Relaxed surfaces of Hf3O3N2 (Cmcm)

Miller indices refer to the conventional cell with roughly a = 4.0 Å, b = 10.5 Å, c = 10.5 Å. A slab's termination, or an adsorbate's site, needn't be the most stable one. Unless it was free, the lattice is the bulk crystal's, which may come from another functional.

A (110) slab (18 Hf, 12 N and 18 O atoms), relaxed in r2SCAN+rVV10:
48
Lattice="5.6143 0 0 0 10.5053 0 0 0 24.7821" pbc="T T F"
N 1.382 6.064 7.545
N 1.382 9.694 7.545
O 2.014 2.626 7.81
Hf 2.291 7.879 8.041
Hf 2.724 0.617 8.199
Hf 2.724 4.636 8.199
O 3.812 6.483 8.492
O 3.812 9.275 8.492
O 4.701 1.216 8.702
O 4.701 4.037 8.702
Hf 0.017 5.87 9.113
Hf 0.017 9.888 9.113
Hf 0.511 2.626 9.293
O 1.043 7.879 9.611
N 1.586 0.815 9.804
N 1.586 4.437 9.804
N 5.404 6.079 11.246
N 5.404 9.679 11.246
O 0.308 2.626 11.42
Hf 0.834 7.879 11.713
Hf 1.315 0.593 11.882
Hf 1.315 4.66 11.882
O 2.295 6.477 12.245
O 2.295 9.281 12.245
O 3.159 1.224 12.537
O 3.159 4.029 12.537
Hf 4.139 5.845 12.9
Hf 4.139 9.913 12.9
Hf 4.62 2.626 13.069
O 5.146 7.879 13.362
N 0.049 0.826 13.536
N 0.049 4.426 13.536
N 3.868 6.068 14.978
N 3.868 9.69 14.978
O 4.411 2.626 15.171
Hf 4.943 7.879 15.489
Hf 5.437 0.618 15.669
Hf 5.437 4.635 15.669
O 0.753 6.468 16.08
O 0.753 9.289 16.08
O 1.642 1.23 16.29
O 1.642 4.023 16.29
Hf 2.73 5.87 16.583
Hf 2.73 9.888 16.583
Hf 3.163 2.626 16.741
O 3.44 7.879 16.972
N 4.072 0.811 17.237
N 4.072 4.441 17.237

A (010) slab (12 Hf, 8 N and 12 O atoms), relaxed in r2SCAN+rVV10:
32
Lattice="4.0262 0 0 0 10.5053 0 0 0 24.5674" pbc="T T F"
O 0 6.371 7.531
O 0 9.387 7.531
Hf 0 0.455 8.655
Hf 0 4.797 8.655
Hf 0 7.879 8.824
N 2.013 0.809 9.11
N 2.013 4.443 9.11
O 0 2.626 9.621
O 2.013 7.879 9.624
Hf 2.013 2.626 10.221
N 0 6.067 10.235
N 0 9.691 10.235
Hf 2.013 5.899 10.807
Hf 2.013 9.859 10.807
O 2.013 1.221 11.808
O 2.013 4.032 11.808
O 2.013 6.473 12.76
O 2.013 9.285 12.76
Hf 2.013 0.647 13.761
Hf 2.013 4.606 13.761
N 0 0.814 14.333
N 0 4.438 14.333
Hf 2.013 7.879 14.347
O 2.013 2.626 14.943
O 0 7.879 14.947
N 2.013 6.062 15.458
N 2.013 9.696 15.458
Hf 0 2.626 15.744
Hf 0 5.708 15.912
Hf 0 10.05 15.912
O 0 1.119 17.036
O 0 4.134 17.036

A (100) slab (36 Hf, 24 N and 36 O atoms), relaxed in r2SCAN+rVV10:
96
Lattice="10.482 0 0 0 10.5053 0 0 0 25.0656" pbc="T T F"
O 0.414 1.21 7.388
O 0.414 4.042 7.388
O 10.067 6.463 7.388
O 10.067 9.295 7.388
N 3.047 0.837 7.513
O 8.108 2.626 7.514
N 3.047 4.415 7.513
N 7.435 6.09 7.513
O 2.374 7.879 7.514
N 7.435 9.668 7.513
Hf 8.921 0.613 7.599
Hf 1.977 2.626 7.629
Hf 8.921 4.639 7.599
Hf 1.561 5.866 7.599
Hf 8.505 7.879 7.629
Hf 1.561 9.892 7.599
Hf 7.286 2.626 9.443
Hf 3.196 7.879 9.443
Hf 3.744 0.629 9.45
N 8.447 0.801 9.521
O 5.731 1.221 9.471
O 5.731 4.032 9.471
N 8.447 4.451 9.521
Hf 3.744 4.623 9.45
Hf 6.738 5.882 9.45
N 2.035 6.054 9.521
O 4.751 6.474 9.471
O 4.751 9.284 9.471
N 2.035 9.704 9.521
Hf 6.738 9.876 9.45
O 2.585 2.626 9.552
O 7.897 7.879 9.552
N 3.16 0.831 11.516
O 7.891 2.626 11.486
N 3.16 4.421 11.516
N 7.322 6.084 11.516
O 2.591 7.879 11.486
N 7.322 9.674 11.516
Hf 8.978 0.59 11.553
O 0.455 1.224 11.556
Hf 2.013 2.626 11.579
O 0.455 4.029 11.556
Hf 8.978 4.663 11.553
Hf 1.504 5.842 11.553
O 10.027 6.477 11.556
Hf 8.469 7.879 11.579
O 10.027 9.281 11.556
Hf 1.504 9.916 11.553
Hf 3.737 0.59 13.513
N 8.401 0.831 13.549
O 5.696 1.224 13.51
Hf 7.254 2.626 13.486
O 5.696 4.029 13.51
N 8.401 4.421 13.549
Hf 3.737 4.663 13.513
Hf 6.745 5.842 13.513
N 2.081 6.084 13.549
O 4.786 6.477 13.51
Hf 3.228 7.879 13.486
O 4.786 9.281 13.51
N 2.081 9.674 13.549
Hf 6.745 9.916 13.513
O 2.65 2.626 13.58
O 7.832 7.879 13.58
N 3.206 0.801 15.545
O 7.826 2.626 15.514
N 3.206 4.451 15.545
N 7.276 6.054 15.545
O 2.656 7.879 15.514
N 7.276 9.704 15.545
Hf 8.985 0.629 15.615
O 0.49 1.221 15.594
Hf 2.045 2.626 15.623
O 0.49 4.032 15.594
Hf 8.985 4.623 15.615
Hf 1.497 5.882 15.615
O 9.992 6.474 15.594
Hf 8.437 7.879 15.623
O 9.992 9.284 15.594
Hf 1.497 9.876 15.615
Hf 7.218 2.626 17.436
Hf 3.264 7.879 17.436
Hf 3.68 0.613 17.466
Hf 3.68 4.639 17.466
Hf 6.802 5.866 17.466
Hf 6.802 9.892 17.466
N 8.288 0.837 17.553
O 2.867 2.626 17.552
N 8.288 4.415 17.553
N 2.194 6.09 17.553
O 7.615 7.879 17.552
N 2.194 9.668 17.553
O 5.655 1.21 17.678
O 5.655 4.042 17.678
O 4.827 6.463 17.678
O 4.827 9.295 17.678

A (023) slab (24 Hf, 16 N and 24 O atoms), relaxed in r2SCAN+rVV10:
64
Lattice="4.0262 0 0 2.0131 18.9096 0 0 0 26.275" pbc="T T F"
O 4.026 3.127 7.561
O 2.013 9.148 7.984
O 4.026 6.652 8.124
N 2.013 0.618 8.271
N 2.013 13.042 8.251
Hf 4.026 1.399 8.454
Hf 2.013 7.202 8.465
Hf 2.013 10.978 8.773
Hf 4.026 13.481 8.849
Hf 4.026 4.525 8.968
N 2.013 5.135 9.212
N 4.026 11.351 9.232
O 4.026 15.586 9.338
Hf 4.026 17.713 9.259
O 2.013 18.098 9.573
O 4.026 2.55 10.078
O 2.013 7.572 10.407
O 4.026 13.463 10.923
O 2.013 10.873 10.979
N 4.026 5.031 11.191
Hf 2.013 5.603 11.288
Hf 4.026 11.395 11.327
N 4.026 17.626 11.304
Hf 4.026 15.427 11.513
Hf 2.013 17.961 11.812
Hf 2.013 8.816 12.04
N 2.013 15.784 12.037
Hf 4.026 3.117 12.066
N 4.026 9.43 12.154
O 4.026 1.025 12.383
O 2.013 3.633 12.464
O 2.013 6.93 12.921
O 4.026 11.902 13.354
O 4.026 15.198 13.811
O 2.013 17.806 13.892
N 2.013 9.401 14.121
N 4.026 3.047 14.238
Hf 4.026 10.016 14.235
Hf 2.013 15.715 14.209
Hf 4.026 0.871 14.463
Hf 2.013 3.405 14.762
Hf 2.013 7.437 14.948
N 2.013 1.206 14.971
Hf 4.026 13.228 14.987
N 2.013 13.801 15.084
O 4.026 7.959 15.296
O 2.013 5.369 15.352
O 4.026 11.259 15.868
O 2.013 16.282 16.197
O 4.026 0.733 16.702
O 2.013 3.246 16.937
Hf 2.013 1.118 17.016
N 2.013 7.48 17.043
N 4.026 13.697 17.063
Hf 2.013 14.307 17.307
Hf 2.013 5.35 17.426
Hf 4.026 7.854 17.502
Hf 4.026 11.63 17.81
Hf 2.013 17.433 17.821
N 4.026 5.79 18.024
N 4.026 18.214 18.004
O 2.013 12.179 18.151
O 4.026 9.684 18.291
O 2.013 15.705 18.714
